Relaxed structures: amorphous SiO2/HfO2 with an oxide layer of 75% Mo and 25% Lu

Each slab has the added oxide between SiO2 below and HfO2 above. Learned potentials melted, quenched and relaxed it. DFT then relaxed only its middle, for up to 12 steps.

A slab (Hf24Lu2Mo6O117Si24), relaxed in r2SCAN:
173
Lattice="10.5 0 0 0 10.5 0 0 0 30" pbc="T T F"
O 9.397 2.346 5.024
O 8.346 4.826 5.031
O 0.727 4.237 5.058
Si 9.644 3.925 5.426
O 1.41 1.772 5.494
O 10.32 10.194 5.515
O 6.551 6.678 5.638
O 3.377 3.662 5.702
Si 10.37 1.303 5.81
Si 1.814 3.294 5.904
O 2.364 9.515 6.019
Si 7.235 5.285 6.148
O 4.699 8.564 6.243
O 6.019 4.172 6.293
Si 0.819 9.331 6.47
O 4.219 6.012 6.563
Si 5.361 7.169 6.63
Si 4.443 4.417 6.685
O 0.429 7.787 6.798
O 9.6 4.135 7.013
Si 3.451 9.07 7.147
O 9.992 1.498 7.392
O 1.483 3.366 7.502
O 7.773 5.666 7.657
O 2.749 7.837 7.985
O 0.869 9.965 7.97
Si 0.24 4.218 8.132
Si 1.226 7.245 8.147
O 4.112 3.984 8.21
O 0.948 5.666 8.243
O 5.928 7.349 8.158
O 4.053 10.207 8.15
O 8.492 7.99 8.533
Si 10.428 0.563 8.645
Si 7.359 6.855 8.669
O 0.466 7.945 9.444
O 9.326 10.236 9.456
O 10.249 3.699 9.584
Si 9.495 8.63 9.633
O 0.81 1.392 9.704
Si 4.099 3.994 9.811
Si 4.052 9.847 9.802
O 2.757 3.189 10.224
O 7.127 6.526 10.24
O 3.596 8.307 10.177
O 4.169 5.556 10.294
O 5.368 3.12 10.351
O 3.103 0.479 10.457
O 9.464 5.856 10.534
Si 2.088 1.759 10.611
O 7.901 3.627 10.741
O 5.41 9.923 10.717
Si 9.383 4.271 10.816
Si 4.009 6.978 11.066
O 8.889 8.324 11.114
Si 8.37 6.808 11.262
Si 6.531 3.156 11.466
O 5.357 7.495 11.869
O 2.815 6.742 12.124
O 1.795 1.786 12.187
Si 5.265 9.098 12.158
O 6.883 1.801 12.295
O 9.79 4.219 12.408
O 5.965 4.235 12.553
O 8.175 6.345 12.796
O 0.206 6.972 12.946
O 3.835 9.29 12.889
O 1.284 9.536 13.073
O 6.444 9.754 13.104
Mo 1.694 7.771 13.246
Hf 2.74 0.484 13.326
Si 6.171 0.88 13.441
O 4.621 1.251 13.443
Si 9.065 5.152 13.521
Si 6.262 4.471 14.108
O 7.843 4.436 14.334
O 9.941 2.718 14.54
O 5.282 5.646 14.704
O 6.875 0.92 14.916
O 9.945 5.567 14.861
O 2.054 7.487 14.887
O 2.364 0.906 15.209
O 5.676 3.376 15.18
O 2.687 4.582 15.178
Lu 7.902 9.597 15.581
O 9.678 0.273 15.818
Mo 4.19 4.62 15.91
Mo 9.845 2.027 16.07
O 9.27 7.944 16.29
O 6.099 8.517 16.315
Mo 9.668 6.246 16.52
Lu 6.257 1.968 16.793
O 8.354 2.604 16.873
O 4.079 2.978 16.925
Hf 2.622 1.562 16.967
O 0.863 2.546 16.978
O 4.551 0.409 17.1
O 8.245 5.509 17.249
O 4.227 5.678 17.334
O 0.635 5.819 17.39
O 7.364 10.455 17.457
Mo 5.257 9.324 17.642
O 3.899 8.378 17.926
O 1.361 10.459 17.891
O 6.431 1.805 19.054
O 6.075 4.346 19.108
O 2.448 1.755 19.177
O 9.654 4.142 19.193
O 2.658 4.337 19.201
O 6.231 6.823 19.223
O 9.562 6.722 19.253
O 2.485 6.78 19.344
Hf 7.792 0.384 19.388
O 9.766 1.069 19.385
Hf 7.868 5.324 19.399
Hf 4.357 5.606 19.394
O 5.857 9.575 19.449
Hf 0.891 5.356 19.476
Mo 1.312 0.294 19.606
O 2.839 9.917 20.174
O 0.552 9.187 20.387
O 8.073 9.198 20.532
Hf 9.65 2.787 20.703
Hf 6.07 2.918 20.703
Hf 6.283 8.047 20.728
Hf 2.781 2.998 20.791
Hf 9.57 7.896 20.806
Hf 2.451 8.052 20.782
O 7.889 3.982 20.929
O 0.883 3.959 21.001
O 4.418 4.283 20.99
O 4.373 7.159 21.095
O 0.967 1.431 21.215
O 7.839 1.479 21.212
O 4.396 1.718 21.248
O 7.843 6.702 21.237
O 0.832 6.73 21.259
O 2.626 2.694 22.883
O 6.127 2.696 22.884
O 9.62 2.698 22.885
O 2.626 7.946 22.895
O 6.127 7.948 22.896
O 9.619 7.949 22.897
O 2.628 0.167 23.081
O 6.129 0.168 23.084
O 9.627 0.17 23.084
O 2.629 5.42 23.087
O 6.13 5.421 23.088
O 9.629 5.423 23.091
Hf 0.878 1.283 23.366
Hf 4.38 1.282 23.366
Hf 7.877 1.286 23.369
Hf 0.878 6.535 23.38
Hf 4.38 6.534 23.38
Hf 7.878 6.538 23.384
Hf 2.629 3.945 24.469
Hf 6.129 3.945 24.471
Hf 9.628 3.946 24.472
Hf 2.628 9.201 24.475
Hf 6.128 9.2 24.478
Hf 9.627 9.202 24.479
O 0.877 2.652 24.837
O 4.378 2.651 24.838
O 7.877 2.653 24.844
O 0.882 5.093 24.903
O 4.378 5.092 24.902
O 7.88 5.094 24.904
O 0.875 7.906 24.85
O 4.377 7.905 24.852
O 7.875 7.906 24.858
O 0.879 10.348 24.897
O 4.377 10.348 24.898
O 7.878 10.349 24.9

A slab (Hf24Lu2Mo6O117Si24), relaxed in r2SCAN:
173
Lattice="10.5 0 0 0 10.5 0 0 0 30" pbc="T T F"
O 9.19 0.723 5.045
O 6.332 1.3 5.024
O 3.861 0.31 5.187
O 1.359 10.039 5.271
O 3.289 8.157 5.451
O 3.444 5.372 5.604
Si 7.74 1.018 5.798
Si 2.856 9.693 5.833
Si 10.483 0.13 5.916
Si 4.929 1.329 5.878
O 4.402 2.863 5.958
Si 3.821 6.833 6.23
O 5.456 6.79 6.247
O 7.414 4.981 6.517
O 1.947 3.514 6.603
Si 3.469 4.04 6.553
O 8.003 7.577 6.613
O 7.447 10.14 6.58
O 0.426 1.409 6.786
O 7.867 2.301 6.785
O 9.841 3.925 6.751
O 9.927 9.384 6.789
Si 6.879 6.454 6.942
Si 0.567 2.962 7.177
Si 8.284 3.799 7.213
Si 8.409 9.022 7.218
O 5.157 0.792 7.411
O 3.045 9.826 7.464
O 3.082 6.84 7.708
O 3.98 4.497 8.058
O 5.314 8.679 8.231
Si 4.472 10.071 8.237
O 6.716 6.516 8.561
O 0.556 2.949 8.795
O 8.104 3.951 8.805
O 8.279 9.181 8.81
Si 3.369 5.742 8.895
Si 5.704 7.517 9.338
O 2.158 4.954 9.693
O 3.031 2.374 9.765
O 4.428 6.604 9.818
O 4.136 10.482 9.759
Si 1.722 3.344 9.859
Si 7.895 3.995 10.384
Si 7.982 9.08 10.389
O 6.53 8.261 10.563
Si 3.506 1.129 10.729
O 6.399 4.587 10.691
O 8.02 2.524 11.022
O 9.107 4.909 10.981
O 9.216 8.32 11.099
O 7.668 10.476 11.151
O 1.032 2.913 11.261
O 2.129 0.576 11.511
O 9.97 0.907 11.884
Si 8.376 1.237 11.92
O 4.539 1.486 11.887
O 3.909 4.707 11.88
Si 5.514 4.999 11.994
Si 0.935 1.534 12.103
O 1.003 5.106 12.252
Si 9.905 5.116 12.377
O 5.784 6.509 12.442
O 2.671 7.005 12.465
Si 2.58 5.416 12.622
Si 9.456 8.096 12.716
O 9.465 6.506 13.04
O 6.346 4.089 13.137
O 0.364 8.703 13.222
O 4.235 9.058 13.163
Hf 6.084 8.262 13.283
O 7.886 1.489 13.449
O 9.195 3.977 13.371
O 8.075 8.631 13.383
O 1.141 1.865 13.683
Lu 4.49 0.633 13.762
Hf 2.278 8.434 13.764
O 2.736 4.878 14.117
Mo 7.642 3.645 14.351
O 6.197 10.079 14.55
O 2.466 10.344 14.604
Si 1.965 1.35 14.991
O 5.944 7.146 14.98
O 3.437 2.068 15.102
O 6.239 2.483 15.131
O 2.423 7.147 15.278
O 7.571 5.014 15.359
Hf 7.427 0.785 15.514
O 8.719 2.558 15.69
O 0.92 4.316 15.877
Mo 2.378 5.402 15.934
O 0.465 8.635 16.268
O 1.091 1.532 16.354
O 3.915 4.614 16.365
Mo 6.699 7.087 16.579
O 8.841 10.287 16.649
Lu 4.765 2.683 16.7
O 8.523 7.387 16.769
Hf 10.195 3.007 16.969
O 6.274 0.95 17.19
O 6.1 8.534 17.246
Mo 9.663 8.806 17.303
O 3.588 1.026 17.529
O 6.077 5.802 17.61
O 2.038 5.859 17.669
O 9.628 4.848 17.77
O 1.558 3.065 18.407
Mo 2.159 1.344 18.488
O 0.941 0.089 18.62
O 9.296 2.393 18.64
Hf 6.012 10.285 18.842
O 4.344 3.601 18.938
O 10.336 8.53 18.916
O 4.374 9.253 19.113
O 7.699 9.324 19.129
O 7.512 4.129 19.342
Hf 2.422 4.824 19.43
Mo 9.332 4.939 19.534
Hf 5.767 5.083 19.595
O 8.636 6.513 19.836
O 3.744 6.215 19.896
O 0.561 5.279 19.998
O 2.831 1.221 20.125
O 6.193 1.412 20.091
Hf 8.321 2.133 20.399
O 6.087 6.827 20.42
Hf 0.483 9.79 20.577
Hf 4.189 8.066 20.658
Hf 7.642 8.116 20.743
O 9.723 0.84 20.769
Hf 4.394 2.494 20.804
O 2.791 3.742 21.102
O 9.286 3.774 21.08
O 2.385 9.038 21.123
O 5.735 3.911 21.224
O 5.936 9.18 21.211
O 9.468 8.803 21.28
O 0.719 2.503 22.845
O 4.215 2.504 22.847
O 7.718 2.503 22.846
O 0.719 7.754 22.849
O 7.715 7.755 22.85
O 4.216 7.753 22.85
O 0.716 5.025 23.038
O 4.217 5.026 23.042
O 7.717 5.026 23.041
O 0.716 10.275 23.04
O 4.22 10.278 23.039
O 7.716 10.275 23.043
Hf 2.466 3.908 23.331
Hf 5.966 3.908 23.331
Hf 9.467 3.907 23.33
Hf 2.468 9.158 23.333
Hf 5.965 9.156 23.336
Hf 9.467 9.157 23.334
Hf 0.717 1.242 24.427
Hf 4.218 1.242 24.428
Hf 7.717 1.241 24.429
Hf 0.717 6.491 24.428
Hf 4.216 6.492 24.431
Hf 7.717 6.492 24.429
O 2.465 2.531 24.803
O 5.968 2.526 24.798
O 9.466 2.527 24.799
O 2.466 7.782 24.806
O 5.964 7.777 24.805
O 9.467 7.778 24.803
O 2.468 0.092 24.856
O 5.966 0.086 24.865
O 9.467 0.088 24.861
O 2.464 5.34 24.857
O 5.968 5.336 24.86
O 9.467 5.338 24.858

A slab (Hf24Lu2Mo6O117Si24), relaxed in r2SCAN:
173
Lattice="10.5 0 0 0 10.5 0 0 0 30" pbc="T T F"
O 3.067 4.83 5.06
O 4.667 7.1 5.128
O 5.625 4.54 5.179
O 2.52 8.545 5.255
O 5.421 1.825 5.44
O 1.335 2.779 5.469
O 0.708 10.421 5.512
Si 4.436 5.567 5.574
O 0.04 7.7 5.589
O 4.965 9.688 5.572
O 9.241 5.176 5.7
O 7.597 3.036 5.939
Si 4.02 8.399 5.864
O 3.071 0.876 5.961
Si 5.995 3.208 6.044
Si 1.106 8.886 5.972
Si 1.522 1.25 6.075
Si 2.011 4.146 6.101
Si 4.64 0.647 6.206
Si 10.241 6.297 6.367
O 1.077 5.396 6.555
Si 8.636 4.002 6.669
O 4.352 5.691 7.194
O 9.753 3.099 7.41
O 2.792 3.655 7.455
O 3.855 8.33 7.494
O 1.115 1.322 7.62
O 5.402 3.393 7.569
O 1.316 8.785 7.599
O 5.012 0.699 7.79
O 7.817 4.798 7.825
O 9.558 6.74 7.787
Si 4.153 4.334 8.053
Si 10.461 2.067 8.428
Si 2.661 8.774 8.516
O 9.351 0.89 8.791
Si 8.626 5.834 8.755
O 5.777 9.039 9.217
Si 4.866 10.382 9.182
O 7.491 6.897 9.296
O 3.25 10.066 9.303
O 2.666 7.533 9.533
O 4.012 4.466 9.653
O 0.394 2.796 9.763
Si 6.98 8.261 9.992
O 9.33 5.179 10.068
O 8.171 9.343 10.09
Si 9.247 0.045 10.183
O 0.207 9.793 10.44
O 5.287 0.786 10.481
O 0.814 6.632 10.959
Si 2.275 7.242 11.047
Si 3.607 4.511 11.222
Lu 9.519 3.065 11.252
O 8.935 1.06 11.381
Si 10 5.89 11.446
O 6.371 7.842 11.457
O 2.497 3.374 11.638
O 3.215 6.039 11.634
O 2.226 8.686 11.834
O 9.053 7.129 11.89
Si 0.989 9.778 11.852
O 7.645 4.212 11.987
Si 5.233 0.816 12.105
O 4.93 4.096 12.079
O 1.371 0.842 12.166
O 10.254 4.668 12.418
O 3.812 1.319 12.62
Si 2.402 2.033 12.564
O 6.262 1.896 12.747
O 5.442 9.882 12.784
Si 6.381 8.585 12.891
O 10.489 9.204 13.004
Mo 6.435 3.748 13.105
Si 9.224 8.213 13.081
O 7.889 9.09 13.208
O 1.989 2.495 14.087
O 6.096 5.04 14.238
O 5.92 7.673 14.154
O 9.343 7.227 14.358
O 7.696 2.955 14.595
O 3.733 6.837 15.242
O 3.655 0.806 15.719
Mo 2.188 1.63 15.746
Mo 5.603 6.656 15.74
O 0.728 7.532 15.847
O 8.125 0.398 16.02
O 0.873 0.45 15.999
O 7.512 6.555 16.038
Mo 7.821 2.112 16.177
Mo 9.265 6.957 16.175
Mo 2.33 7.037 16.424
O 5.338 5.164 16.71
O 9.806 5.492 16.791
O 6.341 2.539 17.084
O 9.252 2.578 17.109
O 2.174 2.735 17.099
O 5.544 7.781 17.079
O 2.142 5.558 17.182
Lu 9.924 0.051 17.526
O 9.157 8.262 17.484
O 2.711 8.302 17.608
Hf 5.833 4.083 18.42
O 8.411 0.785 18.927
O 6.843 5.903 18.922
O 3.55 1.208 19.018
O 0.533 1.369 19.041
O 3.948 3.914 18.989
O 0.487 3.927 19.143
O 0.463 9.314 19.075
O 7.601 3.535 19.245
Hf 2.284 2.738 19.272
O 3.944 6.565 19.263
Hf 5.734 7.626 19.341
O 0.591 6.82 19.395
Hf 9.393 2.713 19.461
Hf 2.378 7.981 19.649
Hf 9.407 8.038 19.638
O 7.373 8.794 19.689
O 4.383 9.041 19.758
Hf 3.949 0.273 20.645
Hf 0.588 0.143 20.725
Hf 7.694 0.101 20.664
O 5.71 4.181 20.733
Hf 0.534 5.256 20.699
Hf 7.5 5.104 20.773
Hf 3.953 5.21 20.759
O 2.263 4.133 20.89
O 5.861 0.933 21.044
O 9.306 4.13 21.004
O 2.228 9.471 20.965
O 9.109 6.636 21.065
O 9.42 9.415 21.078
O 2.199 1.523 21.167
O 9.306 1.48 21.181
O 2.316 6.669 21.239
O 5.832 6.758 21.186
O 0.529 0.27 22.846
O 4.028 0.268 22.847
O 7.529 0.269 22.844
O 0.531 5.52 22.847
O 4.028 5.518 22.849
O 7.528 5.519 22.847
O 0.531 2.797 23.04
O 4.03 2.796 23.041
O 7.529 2.796 23.04
O 0.53 8.046 23.041
O 4.03 8.045 23.044
O 7.531 8.045 23.04
Hf 2.279 1.683 23.331
Hf 5.779 1.683 23.329
Hf 9.28 1.683 23.329
Hf 2.279 6.932 23.333
Hf 5.779 6.932 23.332
Hf 9.28 6.932 23.331
Hf 0.53 4.268 24.43
Hf 4.03 4.268 24.431
Hf 7.53 4.268 24.43
Hf 0.53 9.519 24.43
Hf 4.031 9.518 24.431
Hf 7.53 9.518 24.428
O 2.277 0.313 24.804
O 5.78 0.314 24.803
O 9.278 0.312 24.801
O 2.277 5.563 24.807
O 5.779 5.564 24.806
O 9.279 5.561 24.803
O 2.281 3.121 24.855
O 5.78 3.122 24.855
O 9.279 3.121 24.854
O 2.28 8.372 24.856
O 5.781 8.373 24.854
O 9.28 8.371 24.855

A slab (Hf24Lu2Mo6O117Si24), relaxed in r2SCAN:
173
Lattice="10.5 0 0 0 10.5 0 0 0 30" pbc="T T F"
O 4.816 9.271 5.07
O 5.303 1.534 5.196
O 2.946 6.941 5.293
O 7.318 10.379 5.281
O 1.127 8.597 5.384
O 5.71 4.229 5.497
Si 5.718 0.02 5.644
O 1.994 0.681 5.714
O 5.503 6.865 5.778
Si 4.252 7.87 5.786
O 0.053 6.23 5.86
O 3.381 3.003 6.044
O 7.854 5.862 5.996
Si 1.434 7.113 5.979
O 9.991 10.393 5.987
Si 5.011 2.874 6.078
O 0.699 2.908 6.154
Si 1.025 9.971 6.213
Si 8.499 0.38 6.293
O 8.59 2.023 6.271
Si 6.28 5.552 6.285
Si 2.096 2.129 6.47
Si 9.253 5.872 6.828
Si 9.8 2.844 7.001
O 5.594 0.103 7.267
O 3.852 8.416 7.253
O 9.397 4.352 7.367
O 5.571 2.79 7.623
O 1.685 7.072 7.599
O 1.512 9.627 7.743
O 8.112 10.235 7.737
O 6.005 5.307 7.886
O 2.183 1.842 8.074
O 9.069 6.907 8.092
Si 2.499 8.381 8.134
O 10.091 1.973 8.337
Si 6.66 10.375 8.449
Si 5.738 3.947 8.762
Si 1.007 2.054 9.148
O 1.197 3.651 9.339
O 4.221 4.251 9.376
O 6.403 9.05 9.391
O 6.827 1.089 9.572
Si 9.602 7.013 9.636
O 2.656 8.528 9.742
O 0.436 6.109 9.876
O 6.672 3.78 10.038
O 9.891 8.517 10.059
O 1.055 1.056 10.374
Si 0.87 4.692 10.485
O 8.543 6.27 10.626
O 4.162 6.556 10.677
Si 3.779 4.964 10.762
Si 3.55 7.987 11.035
Si 6.284 8.969 11.023
Lu 0.792 9.612 11.065
Si 7.262 1.219 11.154
O 2.264 4.912 11.267
O 4.689 9.077 11.335
O 10.282 4 11.429
O 8.71 1.875 11.536
Si 6.151 3.756 11.612
O 7.11 10.194 11.691
O 6.707 7.596 11.76
O 4.647 4.228 11.894
O 6.265 2.197 11.998
Si 7.698 6.331 11.974
O 2.433 8.093 12.175
O 7.045 4.897 12.285
Si 9.658 2.886 12.412
O 0.308 1.848 13.015
O 0.414 9.182 13.087
O 8.451 6.595 13.413
O 2.934 2.204 13.65
O 9.177 3.806 13.637
Si 1.453 8.054 13.557
O 0.933 6.536 13.696
Mo 1.458 2.144 14.43
O 7.449 9.31 14.392
Hf 10.082 5.337 14.637
O 2.365 8.603 14.831
O 5.282 2.936 14.922
O 1.07 3.818 14.895
Mo 7.643 7.716 14.87
O 6.042 6.936 14.956
O 9.553 7.439 15.289
O 9.806 1.553 15.503
O 1.778 0.881 15.736
O 4.464 0.56 16.032
O 7.175 1.099 16.154
O 3.678 5.907 16.211
Mo 5.439 2.057 16.328
O 9.034 4.825 16.317
Hf 2.84 9.755 16.313
O 0.823 6.3 16.46
Mo 8.842 0.984 16.768
O 7.64 7.734 16.777
Lu 5.491 6.913 17.05
O 9.282 9.796 17.122
Hf 9.889 7.757 17.163
O 6.647 3.459 17.289
Mo 2.291 5.552 17.275
O 4.366 8.703 17.329
O 1.967 3.905 17.393
O 4.3 2.776 17.572
O 1.346 8.951 17.606
O 9.063 2.189 18.142
Hf 8.385 4.383 18.075
O 9.308 6.427 18.529
O 3.997 5.598 18.639
O 6.692 5.646 18.61
O 6.165 0.576 18.745
O 3.028 0.253 18.817
Hf 5.343 3.965 18.839
O 1.63 6.342 18.885
O 0.222 0.393 19.134
Hf 4.827 9.641 19.112
Mo 1.342 9.527 19.464
O 9.864 4.086 19.606
O 6.041 8.146 19.635
O 7.123 3.329 19.799
O 3.097 8.406 19.921
O 0.261 8.238 20.021
Hf 10.045 2.096 20.158
Hf 10.338 6.005 20.234
O 4.679 2.752 20.31
Hf 3.156 6.48 20.344
Hf 3.112 1.539 20.497
Hf 6.593 1.537 20.455
O 1.438 2.5 20.455
Hf 6.703 6.545 20.477
O 8.478 0.912 20.841
O 5.015 5.599 20.943
O 4.892 0.207 20.973
O 8.477 5.825 21.022
O 1.77 10.417 21.038
O 1.588 5.469 21.087
O 3.236 1.521 22.623
O 6.732 1.517 22.624
O 10.236 1.516 22.629
O 3.238 6.77 22.631
O 6.734 6.767 22.633
O 10.233 6.766 22.633
O 3.231 4.244 22.825
O 6.732 4.243 22.825
O 10.237 4.239 22.824
O 3.232 9.495 22.828
O 6.734 9.489 22.823
O 10.233 9.491 22.82
Hf 1.482 0.107 23.11
Hf 4.985 0.104 23.111
Hf 8.483 0.105 23.11
Hf 1.483 5.355 23.117
Hf 4.982 5.357 23.118
Hf 8.485 5.356 23.115
Hf 3.233 2.768 24.21
Hf 6.731 2.769 24.208
Hf 10.234 2.77 24.211
Hf 3.233 8.02 24.215
Hf 6.734 8.018 24.215
Hf 10.234 8.023 24.212
O 1.491 1.474 24.583
O 4.985 1.474 24.582
O 8.476 1.478 24.58
O 1.481 3.914 24.643
O 4.979 3.914 24.639
O 8.485 3.917 24.635
O 1.49 6.727 24.587
O 4.984 6.724 24.592
O 8.485 6.726 24.588
O 1.479 9.167 24.637
O 4.985 9.164 24.636
O 8.484 9.168 24.636

A slab (Hf24Lu2Mo6O117Si24), relaxed in r2SCAN:
173
Lattice="10.5 0 0 0 10.5 0 0 0 30" pbc="T T F"
O 3.835 1.949 5.079
O 5.42 7.312 5.078
O 7.179 9.641 5.239
O 4.566 9.791 5.161
O 4.214 4.76 5.326
O 2.009 0.063 5.513
O 2.869 7.014 5.617
O 0.617 8.298 5.57
Si 5.799 8.831 5.644
O 9.753 10.49 5.571
Si 3.579 0.453 5.722
O 0.619 5.64 5.705
Si 4.319 6.324 5.821
O 7.817 1.751 5.928
Si 3.627 3.347 5.925
Si 8.202 0.136 6.051
O 2.006 3.444 6.103
Si 0.658 9.84 6.067
O 9.778 3.491 6.213
Si 1.352 7.005 6.165
Si 0.667 4.243 6.535
Si 8.435 2.931 6.913
O 5.976 8.555 7.237
O 3.978 0.544 7.3
O 4.425 3.103 7.321
O 7.401 4.099 7.436
O 4.625 6.351 7.424
O 8.092 10.269 7.646
O 0.725 9.852 7.676
O 1.272 7.04 7.799
O 0.771 4.534 8.134
Si 4.677 1.736 8.159
O 8.822 2.155 8.28
Si 5.634 7.336 8.25
O 6.238 1.427 8.483
O 9.268 5.876 8.58
Si 7.788 0.97 8.694
Si 7.822 5.126 8.679
Si 0.389 5.966 8.723
O 6.863 6.361 8.7
Si 1.194 9.482 9.169
O 5.057 8.071 9.545
O 2.487 8.535 9.469
O 3.856 1.885 9.551
O 1.604 0.405 9.827
O 10.396 8.789 9.878
O 7.484 4.418 10.094
O 8.209 0.609 10.221
O 0.846 6.021 10.239
Si 3.813 8.611 10.409
Si 2.979 0.938 10.52
O 3.921 10.157 10.876
O 5.183 5.386 11.434
Si 10.022 8.417 11.414
Si 6.587 4.538 11.451
O 8.833 7.308 11.583
Si 8.943 0.696 11.67
O 3.81 7.673 11.711
O 10.228 1.693 11.787
O 2.441 1.76 11.8
O 6.289 2.981 11.777
Si 1.059 6.154 11.83
O 0.839 7.76 12.133
O 9.502 9.747 12.131
O 2.5 5.539 12.19
Si 4.017 6.181 12.299
O 7.597 5.179 12.571
O 10.314 5.433 12.619
Si 1.088 1.738 12.691
O 7.833 1.077 12.774
Si 8.854 6.161 12.754
O 5.036 0.883 13.337
Mo 6.311 1.961 13.39
O 1.091 3.154 13.529
O 1.152 0.518 13.765
O 5.346 3.698 13.916
O 4.397 6.217 13.85
O 8.782 6.836 14.247
O 7.32 9.232 14.938
O 6.821 2.061 15.088
Mo 4.997 4.908 15.167
Mo 1.569 3.571 15.272
O 9.894 1.424 15.41
O 2.811 4.811 15.409
Mo 8.479 8.18 15.517
Mo 0.634 0.2 15.607
O 6.408 5.728 15.565
O 10.1 9.139 15.56
O 2.441 9.776 15.72
O 2.182 2.058 15.826
O 4.859 8.282 16.039
O 0.213 3.967 16.305
O 4.907 3.741 16.556
Mo 3.956 9.546 16.701
O 4.861 0.575 16.848
Hf 6.271 2.222 17.107
O 8.018 7.699 17.105
O 0.746 0.513 17.35
O 7.793 0.935 17.498
Lu 9.504 2.393 17.46
O 7.693 3.64 17.477
O 3.37 9.045 18.342
O 6.036 2.24 19.137
O 0.677 2.618 19.09
O 3.319 2.51 19.195
O 3.448 5.809 19.213
O 6.235 5.899 19.245
O 8.731 5.875 19.207
O 6.223 9.311 19.238
O 8.758 9.315 19.232
Lu 2.052 0.717 19.299
O 0.968 5.877 19.258
O 1.056 9.203 19.349
O 8.61 2.344 19.449
Hf 7.579 0.471 19.538
Hf 7.543 4.233 19.505
Hf 7.583 7.592 19.516
Hf 2.199 7.515 19.578
Hf 2.273 4.161 19.656
O 3.775 0.436 20.609
Hf 4.763 2.318 20.716
Hf 4.888 5.854 20.723
Hf 10.082 2.371 20.849
Hf 10.098 5.859 20.778
O 3.765 7.735 20.821
Hf 10.144 9.341 20.776
Hf 4.994 9.371 20.814
O 9.006 0.546 21.036
O 8.977 4.163 21.036
O 9 7.599 21.018
O 3.722 4.119 21.085
O 6.228 4.062 21.129
O 6.267 0.618 21.222
O 1.007 0.713 21.166
O 6.314 7.584 21.216
O 1.023 4.093 21.256
O 1.057 7.527 21.264
O 10.386 2.346 22.9
O 5.131 2.362 22.898
O 10.389 5.849 22.901
O 5.135 5.852 22.899
O 5.133 9.349 22.891
O 10.383 9.355 22.894
O 2.41 2.356 23.098
O 7.66 2.355 23.093
O 7.665 5.85 23.088
O 2.413 5.853 23.094
O 2.41 9.354 23.086
O 7.657 9.351 23.098
Hf 1.295 0.603 23.38
Hf 6.547 0.604 23.38
Hf 1.297 4.104 23.386
Hf 6.544 4.104 23.383
Hf 1.297 7.604 23.378
Hf 6.546 7.599 23.38
Hf 3.881 2.355 24.484
Hf 9.131 2.351 24.482
Hf 9.13 5.849 24.481
Hf 3.882 5.854 24.484
Hf 3.881 9.353 24.474
Hf 9.133 9.35 24.479
O 5.173 0.605 24.847
O 10.424 7.606 24.848
O 2.734 0.602 24.905
O 7.984 0.604 24.907
O 10.424 0.599 24.854
O 2.733 4.107 24.915
O 5.175 4.106 24.858
O 7.983 4.104 24.91
O 10.424 4.099 24.856
O 2.734 7.607 24.905
O 5.175 7.604 24.851
O 7.984 7.596 24.907
